Relaxed surfaces of O2Pt (R-3m)

Miller indices refer to the conventional cell with roughly a = 3.1 Å, c = 13.2 Å. A slab's termination, or an adsorbate's site, needn't be the most stable one. Unless it was free, the lattice is the bulk crystal's, which may come from another functional.

A (0001) slab (8 O and 4 Pt atoms), relaxed in r2SCAN+D4:
12
Lattice="3.1175 0 0 -1.5587 2.6998 0 0 0 28.9343" pbc="T T F"
O 0 0 7.104
Pt 0 1.8 8.044
O 1.559 0.9 8.979
O 0 1.8 11.391
Pt 1.559 0.9 12.326
O 0 0 13.262
O 1.559 0.9 15.673
Pt 0 0 16.608
O 0 1.8 17.544
O 0 0 19.956
Pt 0 1.8 20.891
O 1.559 0.9 21.83
